Relaxed point defects in Hf3Ti3N5 (Cm)

Each is one defect in a periodic cell, named by the atoms that it adds and removes. Nearby atoms may have rearranged, and its site needn't be the most stable one. Unless it was free, the lattice is the bulk crystal's, which may come from another functional.

Cu in place of one Hf atom (CuHf17N30Ti18), relaxed in r2SCAN:
66
Lattice="0 9.3179 0 -8.0884 -4.659 0.0011 -3.6166 0 10.0866" pbc="T T T"
Cu -7.437 -3.577 0.683
Hf -1.769 6.242 1.247
Hf -4.511 -1.596 1.253
Hf -7.2 -0.058 1.321
Hf -1.809 0.012 1.334
Hf -4.456 1.598 1.26
Hf -1.715 3.049 1.262
Hf -7.156 3.077 1.271
Hf -4.566 4.697 1.322
N -9.013 -3.1 2.63
N -6.264 -1.5 2.622
N -8.94 -0.011 2.585
N -3.564 0.005 2.589
N -6.283 1.547 2.582
N -8.98 3.116 2.578
N -3.589 3.114 2.579
N -6.228 4.653 2.636
N -3.606 6.219 2.577
Ti -8.109 -1.666 3.723
Ti -8.125 1.653 3.749
Ti -7.924 4.704 3.698
Ti -2.558 4.655 3.727
Ti -5.473 6.34 3.714
Ti -2.749 7.67 3.742
Ti -5.246 0.035 3.762
Ti -2.767 1.66 3.778
Ti -5.425 2.992 3.772
N -7.177 -3.105 4.982
N -9.866 -1.527 4.988
N -4.482 -1.535 4.989
N -4.48 1.554 5.018
N -7.185 3.133 4.984
N -1.787 6.207 4.982
Hf -8.965 -3.063 6.298
Hf -6.268 -1.564 6.297
Hf -6.274 1.587 6.303
Hf -8.965 3.087 6.292
Hf -3.573 3.097 6.305
Hf -6.31 4.67 6.346
Hf -3.572 6.252 6.292
Hf -9.008 0.012 6.351
Hf -3.608 0.015 6.358
N -10.79 -3.089 7.637
N -8.095 -1.551 7.631
N -10.749 0.009 7.643
N -5.353 0.014 7.641
N -8.096 1.569 7.635
N -10.786 3.111 7.631
N -5.399 3.122 7.631
N -8.044 4.674 7.627
N -5.391 6.234 7.622
Ti -9.936 -1.649 8.816
Ti -7.073 0.01 8.791
Ti -9.928 1.654 8.799
Ti -4.543 1.677 8.792
Ti -7.231 3.028 8.795
Ti -9.735 4.677 8.776
Ti -4.374 4.709 8.763
Ti -7.202 6.319 8.775
Ti -4.537 7.687 8.791
N -11.682 -1.528 10.029
N -6.3 -1.529 10.041
N -11.673 1.541 10.042
N -6.281 1.546 10.04
N -8.991 3.136 10.039
N -8.982 6.21 10.026

Cu in place of one Ti atom (CuHf18N30Ti17), relaxed in r2SCAN:
66
Lattice="0 9.3179 0 -8.0884 -4.659 0.0011 -3.6166 0 10.0866" pbc="T T T"
Hf -4.469 -1.589 1.241
Hf -4.469 1.589 1.241
Hf -1.778 3.106 1.211
Hf -1.778 6.212 1.211
Hf -7.153 -3.107 1.289
Hf -7.209 0 1.3
Hf -1.816 0 1.319
Hf -7.153 3.107 1.289
Hf -4.465 4.659 1.258
N -0.912 1.601 2.526
N -6.197 4.659 2.546
N -0.912 7.717 2.526
N -6.29 -1.564 2.583
N -8.935 0 2.586
N -3.564 0 2.574
N -6.29 1.564 2.583
N -3.597 3.109 2.564
N -3.597 6.209 2.564
Ti -8.113 -1.672 3.737
Ti -5.249 0 3.734
Ti -8.113 1.672 3.737
Ti -2.746 1.669 3.73
Ti -5.446 3.05 3.734
Ti -2.558 4.659 3.71
Ti -5.446 6.268 3.734
Ti -2.746 7.649 3.73
Cu -8.798 4.659 4.09
N -7.148 -3.062 5.001
N -9.87 -1.532 4.975
N -4.483 -1.544 4.98
N -9.87 1.532 4.975
N -4.483 1.544 4.98
N -7.148 3.062 5.001
Hf -8.945 -3.06 6.286
Hf -6.247 -1.556 6.311
Hf -3.595 0 6.337
Hf -6.247 1.556 6.311
Hf -8.945 3.06 6.286
Hf -3.571 3.079 6.285
Hf -6.324 4.659 6.288
Hf -3.571 6.239 6.285
Hf -9.01 0 6.351
N -10.778 -3.099 7.621
N -8.084 -1.551 7.62
N -10.751 0 7.621
N -5.322 0 7.642
N -8.084 1.551 7.62
N -10.778 3.099 7.621
N -5.396 3.106 7.604
N -8.048 4.659 7.599
N -5.396 6.212 7.604
Ti -9.925 -1.638 8.792
Ti -7.06 0 8.777
Ti -9.925 1.638 8.792
Ti -4.522 1.646 8.782
Ti -7.221 3.017 8.775
Ti -9.75 4.659 8.761
Ti -4.373 4.659 8.765
Ti -7.221 6.301 8.775
Ti -4.522 7.671 8.782
N -11.676 -1.555 10.03
N -6.279 -1.536 10.026
N -6.279 1.536 10.026
N -11.676 1.555 10.03
N -8.995 3.125 10.017
N -8.995 6.193 10.017

Cu in place of one N atom (CuHf18N29Ti18), relaxed in r2SCAN:
66
Lattice="0 9.3179 0 -8.0884 -4.659 0.0011 -3.6166 0 10.0866" pbc="T T T"
Hf -7.186 -3.019 1.175
Hf -4.469 -1.583 1.239
Hf -4.469 1.587 1.239
Hf -7.186 3.023 1.175
Hf -1.77 3.074 1.238
Hf -4.408 4.661 1.2
Hf -1.77 6.248 1.238
Hf -7.214 0.002 1.297
Hf -1.804 0.002 1.288
N -6.293 -1.523 2.571
N -8.959 0.002 2.582
N -3.554 0.002 2.57
N -6.293 1.527 2.571
N -0.922 1.571 2.573
N -3.576 3.079 2.572
N -3.576 6.243 2.572
N -0.922 7.752 2.573
Cu -6.223 4.661 2.754
Ti -8.125 -1.645 3.744
Ti -5.274 0.002 3.732
Ti -8.125 1.649 3.744
Ti -2.59 4.661 3.729
Ti -2.732 1.643 3.754
Ti -5.373 2.838 3.816
Ti -8.18 4.661 3.827
Ti -5.373 6.484 3.816
Ti -2.732 7.679 3.754
N -7.217 -3.084 5.002
N -4.451 -1.496 5.017
N -4.451 1.501 5.017
N -7.217 3.088 5.002
N -1.793 3.127 4.982
N -1.793 6.195 4.982
Hf -8.98 -3.065 6.317
Hf -6.277 -1.569 6.304
Hf -9.018 0.002 6.339
Hf -6.277 1.574 6.304
Hf -8.98 3.069 6.317
Hf -3.579 3.083 6.304
Hf -6.305 4.661 6.263
Hf -3.579 6.24 6.304
Hf -3.615 0.002 6.37
N -10.792 -3.097 7.636
N -8.096 -1.551 7.62
N -10.754 0.002 7.625
N -5.354 0.002 7.634
N -8.096 1.556 7.62
N -10.792 3.101 7.636
N -5.408 3.108 7.613
N -8.042 4.661 7.609
N -5.408 6.215 7.613
Ti -9.92 -1.626 8.782
Ti -7.068 0.002 8.775
Ti -9.92 1.63 8.782
Ti -4.539 1.645 8.784
Ti -7.22 3.02 8.769
Ti -9.774 4.661 8.795
Ti -4.389 4.661 8.754
Ti -7.22 6.302 8.769
Ti -4.539 7.677 8.784
N -8.972 -3.1 10
N -6.296 -1.534 10.015
N -6.296 1.538 10.015
N -8.972 3.104 10
N -3.609 3.147 9.998
N -3.609 6.176 9.998
